Relaxed crystal structures

HoHSe (P-6m2), relaxed in r2SCAN:
{"group": "P-6m2", "cell": {"a": 3.808, "c": 3.892}, "sites": [["Ho", "1a", 0, 0, 0], ["H", "1c", "1/3", "2/3", 0], ["Se", "1f", "2/3", "1/3", 0.5]]}

KCuSe (P-6m2), relaxed in r2SCAN:
{"group": "P-6m2", "cell": {"a": 4.147, "c": 4.854}, "sites": [["Se", "1a", 0, 0, 0], ["Cu", "1c", "1/3", "2/3", 0], ["K", "1f", "2/3", "1/3", 0.5]]}

CsCuSe (Cmcm), relaxed in r2SCAN:
{"group": "Cmcm", "cell": {"a": 7.252, "b": 12.342, "c": 5.49}, "sites": [["Cu", "4a", 0, 0, 0], ["Se", "4c", 0, 0.1454, 0.25], ["Cs", "4c", 0, 0.6745, 0.25]]}

KCuSe (P63/mmc), relaxed in r2SCAN:
{"group": "P6_3/mmc", "cell": {"a": 4.151, "c": 19.352}, "sites": [["K", "2a", 0, 0, 0], ["K", "2b", 0, 0, 0.25], ["Cu", "4f", "1/3", "2/3", 0.1251], ["Se", "4f", "1/3", "2/3", 0.6245]]}
